Relaxed crystal structures

Rh3GaPb2 (P6/mmm), relaxed in r2SCAN:
{"group": "P6/mmm", "cell": {"a": 5.538, "c": 4.478}, "sites": [["Rh", "3f", 0.5, 0, 0], ["Ga", "1a", 0, 0, 0], ["Pb", "2d", "1/3", "2/3", 0.5]]}

YRh3Ga2 (Imma), relaxed in r2SCAN:
{"group": "Imma", "cell": {"a": 7.533, "b": 9.615, "c": 5.563}, "sites": [["Y", "4e", 0, 0.25, 0.7149], ["Rh", "4c", 0.25, 0.25, 0.25], ["Rh", "8f", 0.2691, 0, 0], ["Ga", "8h", 0, 0.0827, 0.2154]]}

NaRh3Ga2 (P6/mmm), relaxed in r2SCAN:
{"group": "P6/mmm", "cell": {"a": 5.524, "c": 3.838}, "sites": [["Na", "1a", 0, 0, 0], ["Ga", "2c", "1/3", "2/3", 0], ["Rh", "3g", 0.5, 0, 0.5]]}

YbRh3Ga2 (P6/mmm), relaxed in r2SCAN:
{"group": "P6/mmm", "cell": {"a": 5.552, "c": 3.789}, "sites": [["Yb", "1a", 0, 0, 0], ["Ga", "2c", "1/3", "2/3", 0], ["Rh", "3g", 0.5, 0, 0.5]]}
